Relaxed structures from a DFT study of the gas-phase reaction Si(OCH3)3(CH2CH2CH3) + B(OH)(OSiH3)2 → Si(OCH3)2(CH2CH2CH3)(OB(OSiH3)2) + CH3OH; second reactant: a molecular model of boron's hydroxyl, surface modeled: silica

They can include metastable forms and fragments. Learned potentials proposed many of the starting structures.

A free molecule (1 B, 5 C, 19 H, 5 O and 3 Si atoms, singlet), relaxed in ωB97X-D3(BJ):
33
pbc="F F F"
C 0.087 1.05 -3.673
H -0.212 0.035 -3.983
H -0.674 1.75 -4.055
H 1.042 1.286 -4.17
C 0.205 1.144 -2.153
H 0.54 2.156 -1.868
H 0.996 0.457 -1.807
C -1.109 0.82 -1.426
H -1.907 1.507 -1.756
H -1.445 -0.198 -1.69
Si -0.998 0.94 0.414
O -2.33 0.384 1.186
C -2.655 -0.99 1.29
H -1.917 -1.529 1.909
H -3.642 -1.079 1.768
H -2.697 -1.476 0.3
O -0.796 2.5 0.827
C -0.607 2.92 2.169
H -1.478 2.658 2.792
H -0.482 4.014 2.175
H 0.295 2.459 2.606
O 0.314 0.102 0.993
B 0.868 -1.094 0.658
O 0.263 -1.924 -0.25
Si 0.832 -3.377 -0.808
H -0.164 -3.862 -1.793
H 2.148 -3.2 -1.471
H 0.953 -4.353 0.303
O 2.052 -1.481 1.236
Si 2.927 -0.589 2.329
H 3.34 0.704 1.73
H 4.124 -1.394 2.665
H 2.127 -0.34 3.554

The products' complex (1 B, 6 C, 23 H, 6 O and 3 Si atoms, singlet), relaxed in ωB97X-D3(BJ):
39
pbc="F F F"
C -1 -0.69 -4.074
H -0.324 -0.751 -4.943
H -1.234 -1.72 -3.756
H -1.941 -0.224 -4.412
C -0.372 0.105 -2.93
H 0.578 -0.37 -2.633
H -0.112 1.118 -3.279
C -1.287 0.21 -1.701
H -1.546 -0.798 -1.333
H -2.237 0.702 -1.976
Si -0.524 1.141 -0.302
O -0.349 2.698 -0.761
C 0.358 3.643 0.029
H -0.095 3.747 1.03
H 1.413 3.347 0.151
H 0.318 4.618 -0.48
O -1.436 1.057 1.079
C -2.762 1.565 1.124
H -3.44 0.959 0.499
H -3.116 1.526 2.165
H -2.799 2.611 0.776
O 0.055 -0.768 2.664
C -0.773 -1.913 2.767
H -1.224 -2.185 1.795
H -0.146 -2.751 3.104
H -1.585 -1.771 3.504
O 0.937 0.577 0.173
H -0.492 -0.042 2.323
B 1.436 -0.682 0.402
O 2.652 -0.823 1.014
Si 3.47 0.367 1.825
H 2.582 1.084 2.77
H 4.57 -0.299 2.563
H 4.046 1.339 0.859
O 0.799 -1.782 -0.113
Si 1.3 -3.354 0.005
H 0.172 -4.186 -0.479
H 1.621 -3.72 1.405
H 2.488 -3.583 -0.855

The reactants' complex (1 B, 6 C, 23 H, 6 O and 3 Si atoms, singlet), relaxed in ωB97X-D3(BJ):
39
pbc="F F F"
C -1.054 0.408 -3.781
H -0.581 1.112 -4.484
H -0.639 -0.594 -3.976
H -2.131 0.372 -4.013
C -0.818 0.823 -2.329
H 0.264 0.902 -2.131
H -1.216 1.84 -2.17
C -1.442 -0.151 -1.317
H -0.985 -1.148 -1.429
H -2.519 -0.281 -1.532
Si -1.267 0.366 0.455
O 0.163 1.128 0.636
C 0.556 1.777 1.839
H 1.415 2.427 1.613
H -0.262 2.395 2.245
H 0.859 1.039 2.598
O -2.517 1.312 0.951
C -2.922 2.466 0.238
H -3.332 2.203 -0.753
H -3.708 2.976 0.814
H -2.082 3.169 0.093
O -1.295 -0.913 1.5
C -2.471 -1.684 1.713
H -3.293 -1.048 2.079
H -2.789 -2.185 0.783
H -2.249 -2.454 2.467
O 1.343 -1.491 2.087
H 0.378 -1.479 1.933
B 2.064 -1.455 0.934
O 3.419 -1.219 1.001
Si 4.284 -0.837 2.358
H 4.259 -1.951 3.337
H 5.679 -0.596 1.916
H 3.747 0.395 2.989
O 1.489 -1.661 -0.297
Si 2.259 -1.518 -1.754
H 1.241 -1.805 -2.794
H 3.367 -2.498 -1.872
H 2.785 -0.143 -1.945
